Relaxed structures: R-3m NaHF2(01-12) on F-43m InP(110)

3 cells of NaHF2(01-12) on 2 of InP(110), with [20-2-1] along [001]; the film is strained by +1.2% and −3.2% in the plane and +2.3% along its normal. The learned potential PET-MAD placed the film on the substrate, for up to three pairs of terminations. DFT then relaxed up to 6 Å on each side of the interface, with the rest of the substrate held and the rest of the film rigid, and the same atoms of each slab alone.

The interface (42 F, 21 H, 22 In, 21 Na and 22 P atoms), relaxed in r2SCAN+rVV10:
128
Lattice="0 5.886 0 -8.3241 0 0 0 0 53.76" pbc="T T F"
P -6.245 4.235 6.505
P -2.083 4.235 6.505
In -4.165 5.468 7.165
In -0.003 5.468 7.165
In -6.24 2.93 8.725
In -2.079 2.93 8.725
P -8.322 1.466 8.825
P -4.16 1.466 8.825
P -6.242 4.383 10.859
P -2.08 4.383 10.859
In -8.322 5.865 10.919
In -4.16 5.865 10.919
P -4.162 1.472 12.965
P 0 1.472 12.965
In -6.243 2.943 12.965
In -2.081 2.943 12.965
In -4.162 0 15.046
In 0 0 15.046
P -6.243 4.415 15.046
P -2.081 4.415 15.046
P -4.162 1.472 17.127
P 0 1.472 17.127
In -6.243 2.943 17.127
In -2.081 2.943 17.127
In -4.162 0 19.208
In 0 0 19.208
P -6.243 4.415 19.208
P -2.081 4.415 19.208
P -4.162 1.472 21.289
P 0 1.472 21.289
In -6.243 2.943 21.289
In -2.081 2.943 21.289
P -6.243 4.398 23.389
P -2.082 4.395 23.38
In -4.16 5.877 23.359
In -0.003 5.873 23.355
P -4.16 1.482 25.44
P -0.01 1.48 25.432
In -6.249 2.933 25.502
In -2.085 2.972 25.52
In -8.322 5.596 27.223
In -4.165 5.587 27.225
P -6.238 4.23 27.683
P -2.082 4.253 27.707
F -8.245 0.682 29.346
F -4.263 0.664 29.328
H -7.596 1.579 29.972
Na -4.814 2.777 30.112
H -4.828 5.736 30.144
Na -2.06 0.539 30.181
Na -7.518 4.543 30.372
F -7.084 2.25 30.581
F -2.668 2.599 30.581
H -2.027 3.463 30.604
F -1.342 4.419 30.786
F -5.219 5.101 30.863
F -4.902 2.403 32.401
F -2.196 0.509 32.512
F -7.604 4.398 32.607
H -4.308 3.21 32.946
Na -4.35 0.281 32.989
H -1.597 1.334 33.001
Na -7.071 2.296 32.992
Na -1.521 4.289 33.019
H -7.051 5.236 33.1
F -0.955 2.14 33.48
F -3.743 4.031 33.486
F -6.498 0.228 33.559
F -4.076 0.638 35.245
F -6.851 2.6 35.245
F -1.301 4.562 35.245
Na -6.288 0.501 35.747
H -3.512 1.479 35.749
Na -0.738 2.463 35.747
H -6.286 3.441 35.749
Na -3.513 4.425 35.747
H -0.737 5.403 35.749
F -0.176 0.364 36.248
F -2.951 2.326 36.248
F -5.726 4.288 36.248
F -6.098 0.722 37.984
F -0.548 2.684 37.984
F -3.323 4.646 37.984
Na -8.309 0.585 38.485
H -5.533 1.563 38.488
Na -2.76 2.547 38.485
H -8.308 3.525 38.488
Na -5.535 4.509 38.485
H -2.759 5.487 38.488
F -2.198 0.447 38.987
F -4.973 2.409 38.987
F -7.747 4.372 38.987
F -8.12 0.806 40.722
F -2.57 2.768 40.722
F -5.345 4.73 40.722
Na -2.007 0.668 41.224
H -7.555 1.647 41.227
Na -4.782 2.631 41.224
H -2.006 3.609 41.227
Na -7.556 4.593 41.224
H -4.78 5.571 41.227
F -4.22 0.531 41.725
F -6.994 2.493 41.725
F -1.445 4.455 41.725
F -1.805 0.983 43.451
F -4.58 2.945 43.451
F -7.354 4.907 43.451
Na -3.994 0.832 43.997
H -1.222 1.807 43.96
Na -6.769 2.794 43.997
H -3.996 3.769 43.96
Na -1.22 4.756 43.997
H -6.771 5.731 43.96
F -6.194 0.665 44.478
F -0.645 2.627 44.478
F -3.42 4.589 44.478
F -3.811 1.093 46.279
F -6.586 3.055 46.279
F -1.036 5.017 46.279
Na -6.021 0.914 46.706
Na -0.472 2.876 46.706
Na -3.247 4.838 46.706
H -0.418 0.009 46.779
H -3.193 1.971 46.779
H -5.968 3.933 46.779
F -8.172 0.816 47.229
F -2.623 2.778 47.229
F -5.397 4.74 47.229

The strained slab of R-3m NaHF2(01-12) alone (42 F, 21 H and 21 Na atoms), relaxed in r2SCAN+rVV10:
84
Lattice="0 5.886 0 -8.3241 0 0 0 0 30.72" pbc="T T F"
F -0.145 0.324 6.614
F -2.92 2.286 6.615
F -5.695 4.248 6.615
H -7.905 1.124 7.067
H -2.355 3.086 7.067
H -5.13 5.048 7.067
Na -2.303 0.216 7.151
Na -5.078 2.178 7.151
Na -7.852 4.14 7.151
F -4.505 0.045 7.577
F -7.28 2.007 7.577
F -1.73 3.969 7.577
F -2.122 0.472 9.368
F -4.897 2.433 9.368
F -7.672 4.395 9.368
Na -4.32 0.308 9.854
H -1.54 1.297 9.886
Na -7.095 2.269 9.854
H -4.314 3.258 9.886
Na -1.546 4.232 9.854
H -7.089 5.221 9.886
F -6.509 0.157 10.393
F -0.96 2.119 10.393
F -3.734 4.082 10.393
F -4.098 0.601 12.121
F -6.873 2.563 12.121
F -1.323 4.525 12.121
Na -6.309 0.464 12.623
H -3.534 1.442 12.626
Na -0.76 2.426 12.623
H -6.308 3.404 12.626
Na -3.535 4.388 12.623
H -0.759 5.366 12.626
F -0.198 0.327 13.124
F -2.973 2.289 13.124
F -5.747 4.251 13.124
F -6.12 0.685 14.86
F -0.57 2.647 14.86
F -3.345 4.609 14.86
Na -0.007 0.548 15.362
H -5.555 1.526 15.364
Na -2.782 2.51 15.362
H -0.006 3.488 15.364
Na -5.556 4.472 15.362
H -2.781 5.45 15.364
F -2.22 0.41 15.863
F -4.994 2.372 15.863
F -7.769 4.335 15.863
F -8.141 0.769 17.599
F -2.592 2.731 17.599
F -5.367 4.693 17.599
Na -2.029 0.631 18.1
H -7.577 1.61 18.103
Na -4.803 2.594 18.1
H -2.028 3.572 18.103
Na -7.578 4.556 18.1
H -4.802 5.534 18.103
F -4.241 0.494 18.601
F -7.016 2.456 18.601
F -1.467 4.418 18.601
F -1.827 0.946 20.327
F -4.601 2.908 20.327
F -7.376 4.87 20.327
H -1.244 1.77 20.836
H -4.018 3.732 20.836
H -6.793 5.694 20.836
Na -4.016 0.795 20.874
Na -6.791 2.757 20.874
Na -1.241 4.719 20.874
F -6.216 0.628 21.355
F -0.667 2.59 21.355
F -3.442 4.552 21.355
F -3.833 1.056 23.155
F -6.608 3.018 23.155
F -1.058 4.98 23.155
Na -6.043 0.877 23.582
Na -0.494 2.839 23.582
Na -3.268 4.801 23.582
H -3.215 1.934 23.656
H -5.99 3.896 23.656
H -0.44 5.858 23.656
F -8.194 0.779 24.105
F -2.644 2.741 24.105
F -5.419 4.703 24.105
